Relaxed structures from a DFT study of amorphous Ta30Si45N25; melt-quenched

They can include metastable forms, forms that only their symmetry keeps from distorting, and reference structures, such as a clean host or a free molecule. Many lattices were held, and may come from another functional. Learned potentials proposed many of the starting structures, and made any amorphous part.

A cell of the glass (35 N, 63 Si and 42 Ta atoms), relaxed in PBEsol with its volume free:
140
Lattice="12.427 0 0 0 12.427 0 0 0 12.427" pbc="T T T"
N 5.45 0.85 0.15
Si 2.306 1.942 0.164
Si 6.08 5.995 0.24
Ta 1.319 7.63 0.283
Si 11.037 0.29 0.37
N 0.292 3.259 0.435
Ta 6.144 3.159 0.464
Si 3.857 0.024 0.631
N 4.523 6.79 0.606
N 0.165 6.078 0.786
Si 9.815 5.096 0.96
Si 8.479 1.745 1.107
Si 3.563 3.867 1.116
Si 10.028 9.528 1.053
Ta 8.514 7.431 1.29
Si 0.029 9.621 1.309
Si 6.746 9.396 1.401
Si 8.846 11.693 1.669
Ta 0.304 1.7 1.79
Si 7.592 4.895 1.881
Si 3.689 6.091 1.954
Ta 6.06 0.592 2.126
Ta 12.076 4.528 2.13
Si 1.656 11.692 2.1
N 2.231 7.092 2.197
N 7.228 10.992 2.16
Si 2.369 8.964 2.335
Si 10.184 2.737 2.513
Ta 3.062 1.615 2.57
Si 11.302 11.897 2.622
Si 4.688 9.28 2.726
Si 5.164 3.139 2.903
Si 10.764 6.715 2.905
Si 4.114 11.57 3.01
N 11.188 1.242 3.241
N 4.849 6.126 3.224
Ta 6.53 7.368 3.328
Si 1.688 3.648 3.436
Si 1.02 6.416 3.39
Ta 7.572 2.657 3.518
Si 9.19 8.549 3.567
N 12.175 7.655 3.678
Ta 0.338 9.76 3.829
N 7.037 0.538 3.93
Si 7.989 5.245 4.218
N 10.462 9.647 4.292
Ta 6.917 10.827 4.286
N 7.709 8.964 4.434
Si 1.954 1.024 4.742
Ta 4.999 0.849 4.752
Si 3.717 3.073 4.802
Si 2.748 10.853 4.847
Si 10.785 1.51 4.892
N 9.118 1.93 4.946
Si 12.226 4.325 4.862
N 1.952 6.517 4.897
Ta 5.402 5.26 4.954
Si 10.116 5.595 5.121
Si 5.06 8.989 5.11
Si 2.185 8.235 5.186
Si 0.359 11.885 5.227
N 5.915 7.361 5.354
Si 10.14 10.915 5.449
Ta 10.996 7.924 5.491
N 11.063 0.003 5.683
N 11.662 2.764 5.748
N 8.452 11.269 5.71
Si 8.548 3.409 5.813
Ta 8.047 7.408 5.825
Ta 7.65 0.78 5.884
Si 6.012 2.854 5.945
Ta 2.382 4.823 6.021
Si 1.02 2.472 6.388
N 4.228 5.591 6.636
Si 0.888 9.865 6.601
Si 5.157 11.52 6.564
N 10.786 10.32 6.931
Si 10.553 3.712 6.95
Ta 3.486 9.498 7.016
N 12.102 7.2 7.113
N 9.45 8.244 7.083
Ta 2.644 12.351 7.052
Si 7.414 5.29 7.294
Si 12.209 5.464 7.43
Ta 5.451 7.084 7.424
Si 6.24 9.656 7.534
Si 3.274 2.474 7.564
N 1.513 5.469 7.804
Ta 8.819 10.346 7.818
Ta 11.78 11.997 7.796
N 7.485 0.862 7.863
Ta 5.106 4.175 7.925
Ta 1.622 7.57 8.131
Ta 5.462 1.19 8.157
Ta 7.859 2.939 8.19
N 3.673 7.712 8.16
Ta 11.173 8.787 8.28
N 11.508 1.479 8.576
N 1.33 12.22 8.646
Ta 8.279 7.49 8.738
N 9.681 11.92 8.664
Ta 1.111 1.786 8.891
Si 9.112 5.056 9.021
Si 4.041 11.323 9.077
Ta 2.501 4.46 9.246
Ta 1.401 10.315 9.236
Ta 11.212 3.409 9.366
N 6.213 7.348 9.402
N 9.494 9.121 9.396
N 11.786 10.812 9.484
Ta 4.621 8.893 9.612
Ta 8.009 0.159 9.664
N 4.5 4.887 9.848
Si 6.746 10.366 9.819
N 0.817 3.561 9.947
N 4.43 0.387 10.025
Ta 6.538 5.361 10.044
Si 11.047 6.064 9.952
Ta 10.872 0.317 10.254
Si 0.279 7.898 10.322
N 3.1 10.387 10.348
Si 3.234 1.691 10.386
Si 9.155 2.299 10.361
Si 6.638 2.431 10.42
Si 2.334 6.705 10.548
Si 5.869 0.026 11.09
Si 9.19 8.945 11.128
Si 4.317 3.654 11.169
Si 8.8 6.39 11.207
Ta 6.783 8.106 11.281
Ta 11.714 10.03 11.329
Ta 0.394 4.785 11.576
Si 0.765 0.186 11.666
Si 9.189 11.307 11.761
Si 8.304 3.934 11.863
Si 3.824 8.011 11.971
Si 5.156 10.19 12.132
Ta 2.294 10.376 12.23
Ta 10.685 2.812 12.331
Ta 11.01 7.259 12.34

A cell of the glass (35 N, 63 Si and 42 Ta atoms), relaxed in PBEsol with its volume free:
140
Lattice="12.5288 0 0 0 12.5288 0 0 0 12.5288" pbc="T T T"
Ta 9.665 1.225 0.026
Si 7.506 12.15 0.028
Ta 4.384 4.797 0.062
Si 10.654 6.267 0.3
Ta 0.144 0.998 0.485
Si 7.972 3.888 0.5
Si 4.351 11.27 0.572
Ta 6.211 1.952 0.651
Si 8.466 6.71 0.801
Si 2.194 9.019 0.773
N 8.075 10.764 0.922
Si 1.967 11.54 1.034
Ta 3.19 2.158 1.108
Si 3.126 6.701 1.448
Ta 7.319 8.926 1.4
Si 0.728 7.208 1.466
N 4.857 3.409 1.58
N 9.408 0.195 1.78
Ta 12.383 9.778 1.812
Si 10.982 2.777 1.883
Si 5.914 6.756 1.94
Si 12.024 5.086 2.024
Ta 4.441 8.973 2.138
Si 1.854 4.339 2.222
Si 9.767 8.594 2.414
Si 6.65 0.277 2.581
Si 10.966 0.363 2.588
Si 0.685 2.295 2.665
Si 8.969 4.641 2.762
Ta 8.868 11.058 2.894
N 3.326 1.53 2.993
Ta 3.917 12.032 2.95
Ta 8.742 1.832 3.084
Ta 4.434 4.926 3.063
Si 2.257 9.884 3.208
Si 6.1 10.598 3.246
Ta 0.815 12.154 3.197
Ta 5.235 2.248 3.418
Si 11.998 8.019 3.543
Si 7.261 8.342 3.741
Si 3.121 7.274 3.95
Si 7.05 4.098 4.068
Si 11.452 10.442 4.117
Ta 10.876 5.785 4.302
Si 6.057 6.254 4.546
Si 10.498 2.948 4.694
N 3.934 3.475 4.663
Si 9.552 8.051 4.808
Si 4.906 8.812 4.831
Ta 2.732 1.541 4.91
Si 0.077 1.561 4.911
Ta 2.183 4.598 4.883
N 0.2 5.231 4.927
N 8.617 11.288 4.945
Si 5.235 0.085 5.15
Ta 10.375 0.082 5.137
Si 7.819 0.376 5.12
Si 2.679 11.507 5.13
Si 0.936 6.862 5.297
Si 1.717 9.35 5.456
N 1.303 2.827 5.604
Si 6.703 2.417 5.797
Si 8.869 5.719 5.842
Ta 0.243 11.618 6.037
Ta 7.184 7.984 6.149
Ta 11.801 8.657 6.085
Si 4.558 3.33 6.342
N 2.214 6.016 6.357
Ta 4.204 6.689 6.437
Ta 12.315 3.884 6.461
Si 8.159 10.575 6.513
Si 5.658 10.217 6.58
Ta 6.592 4.96 6.782
Si 10.151 2.513 7.094
Si 4.066 1.2 7.156
Si 10.81 6.526 7.163
N 4.465 4.792 7.327
Si 9.427 8.642 7.279
Si 3.3 9.09 7.253
Ta 6.444 0.062 7.474
Si 9.004 0.346 7.482
N 12.375 10.159 7.491
Si 11.487 0.592 7.705
N 12.134 5.479 7.723
N 6.221 6.876 7.658
Si 8.486 3.901 7.976
Ta 1.467 6.888 8.104
Ta 10.492 10.81 8.06
N 0.882 3.153 8.19
Si 1.028 9.348 8.449
Si 2.447 2.28 8.513
Si 6.584 2.538 8.501
Ta 8.309 6.543 8.464
Si 5.663 7.806 9.027
Ta 4.863 10.316 9.066
Si 0.113 1.85 9.164
Ta 3.966 5.371 9.254
N 6.501 11.553 9.289
N 9.091 4.921 9.441
N 1.624 1.135 9.572
N 3.367 3.262 9.638
Ta 0.078 4.699 9.554
N 1.997 5.404 9.558
Si 3.377 8.074 9.581
Si 12.061 7.539 9.716
Si 9.94 8.753 9.683
N 1.066 10.245 9.908
N 3.711 11.718 9.998
Ta 9.732 3.124 10.135
N 7.042 7.265 10.106
Ta 8.366 11.825 10.066
N 11.751 2.869 10.243
N 10.196 10.633 10.171
N 9.058 1.215 10.443
Si 10.326 5.893 10.427
Ta 5.123 2.91 10.573
N 5.459 4.936 10.669
Si 7.651 8.815 10.784
Si 7.374 1.721 10.873
Ta 12.134 11.106 11.044
Ta 5.531 12.372 10.995
Ta 2.701 10.219 11.058
Ta 2.738 0.609 11.156
Ta 2.229 3.922 11.294
Si 6.406 6.177 11.347
Ta 1.838 6.784 11.279
N 0.542 5.135 11.612
N 11.221 0.162 11.848
Si 5.535 9.625 11.758
N 1.316 11.906 11.91
N 4.466 1.469 11.974
N 9.432 3.375 12.144
Ta 11.527 3.901 12.135
Si 4.419 7.536 12.116
Si 12.086 7.948 12.075
N 1.62 2.211 12.215
N 8.466 8.232 12.249
Ta 9.544 10.048 12.157
N 7.648 5.511 12.309
N 11.636 9.647 12.319

A cell of the glass (35 N, 63 Si and 42 Ta atoms), relaxed in PBEsol with its volume free:
140
Lattice="12.5711 0 0 0 12.5711 0 0 0 12.5711" pbc="T T T"
Ta 1.657 0.569 0.186
N 7.805 6.091 0.442
Si 9.261 7.095 0.369
N 7.138 3.103 0.452
Si 10.328 2.235 0.644
Si 0.328 10.999 0.62
Si 4.609 0.746 0.727
Si 7.891 12.275 0.712
Si 11.675 0.378 1.062
Ta 12.348 3.888 1.097
Si 11.51 8.073 1.078
N 1.794 4.709 1.171
Ta 1.174 6.653 1.273
Ta 3.766 9.252 1.48
N 5.453 5.221 1.604
Si 9.033 9.084 1.644
N 5.83 8.384 1.718
Ta 5.251 3.035 1.788
N 3.139 7.241 1.871
Ta 8.064 2.059 2.079
Si 6.73 9.922 2.08
Si 2.36 11.333 2.097
Ta 7.46 4.918 2.155
Si 0.89 9.271 2.255
Ta 11.038 10.642 2.339
Si 4.855 11.497 2.3
Si 10.035 4.008 2.368
Si 0.619 1.841 2.556
Ta 3.054 1.171 2.728
Ta 4.966 6.817 2.717
N 3.557 3.174 2.828
Si 11.808 5.916 2.804
Si 8.651 12.083 3.033
Ta 10.746 1.42 3.273
Ta 1.869 4.182 3.288
Si 5.865 0.949 3.384
N 0.929 6.114 3.435
Si 8.309 6.89 3.485
N 11.968 12.081 3.594
Ta 2.357 7.653 3.764
N 2.243 11.957 3.798
Si 6.737 3.143 3.979
Si 4.345 9.586 4.069
Ta 8.801 9.485 4.17
N 10.924 9.77 4.213
Ta 6.408 11.076 4.443
Si 6.424 8.222 4.504
Si 12.256 3.122 4.636
Si 3.709 5.474 4.642
Si 10.384 6.371 4.65
Ta 9.03 4.011 4.709
Ta 4.367 2.807 4.808
Ta 6.397 5.444 4.942
Ta 0.767 0.141 4.974
Ta 7.911 1.064 5.04
Ta 3.904 12.352 5.026
Ta 10.54 11.752 5.078
N 3.18 8.985 5.226
N 0.771 7.953 5.368
Ta 1.194 5.919 5.645
Si 2.076 3.27 5.741
Ta 11.938 9.287 5.802
Si 10.412 1.602 5.937
N 0.686 2.122 5.872
Si 11.409 4.858 6.122
Ta 4.427 7.439 6.098
N 12.288 11.308 6.215
N 8.926 2.451 6.342
N 7.906 4.907 6.256
Si 9.742 8.056 6.29
Si 8.344 11.183 6.27
N 4.384 1.335 6.415
N 2.304 12.256 6.422
Si 1.971 8.785 6.465
Si 4.536 4.576 6.757
Ta 7.275 8.83 6.821
Si 6.082 1.169 6.983
Si 5.739 10.914 6.979
Si 12.369 2.034 7.426
Si 8.689 3.805 7.386
Si 3.047 0.822 7.56
N 5.769 7.677 7.559
Ta 6.6 5.815 7.702
Ta 1.175 10.832 7.696
Si 1.924 4.444 7.768
Ta 11.272 12.372 7.819
Si 2.472 6.802 7.889
Si 8.739 7.166 8.198
Si 3.772 10.054 8.214
N 6.072 12.301 8.186
Si 10.48 4.873 8.336
Ta 10.5 9.262 8.601
N 9.467 0.093 8.674
N 7.507 3.851 8.689
N 11.946 10.641 8.838
Si 6.261 2.607 8.854
Si 4.427 12.157 9.004
Si 1.057 0.534 9.073
Si 12.371 3.673 9.107
Ta 4.542 7.725 9.217
Ta 4.015 4.911 9.331
Si 1.891 8.712 9.273
Si 7.111 9.384 9.41
N 11.419 7.825 9.487
N 5.757 5.947 9.594
N 8.86 9.947 9.574
Ta 7.83 12.288 9.7
Si 10.111 1.367 9.805
N 4.932 3.231 9.794
Si 1.074 5.52 9.97
N 6.905 1.511 10.111
Si 8.489 4.37 10.099
Ta 10.02 6.543 10.288
N 6.774 10.76 10.56
Ta 0.729 10.644 10.659
N 2.484 4.917 10.902
Si 12.063 0.331 10.968
Si 3.827 0.616 11.032
Ta 7.061 6.6 11.037
Ta 0.029 7.701 11.094
Si 4.268 9.228 11.202
Si 12.428 2.692 11.301
N 8.898 7.825 11.336
Si 3.383 6.585 11.365
Ta 5.651 2.468 11.555
Ta 8.465 9.878 11.623
Ta 8.312 1.818 11.691
Si 9.783 12.239 11.788
Si 11.529 5.559 12.044
N 1.883 7.264 11.991
Si 11.121 9.893 11.958
Si 3.117 11.111 12.103
N 1.355 2.641 12.229
Ta 5.768 11.118 12.334
Si 2.516 3.921 12.368
Si 5.106 5.344 12.432
Si 1.875 9.04 12.392
N 4.226 3.693 12.541
Ta 9.044 4.453 12.5
Si 6.125 8.469 12.515
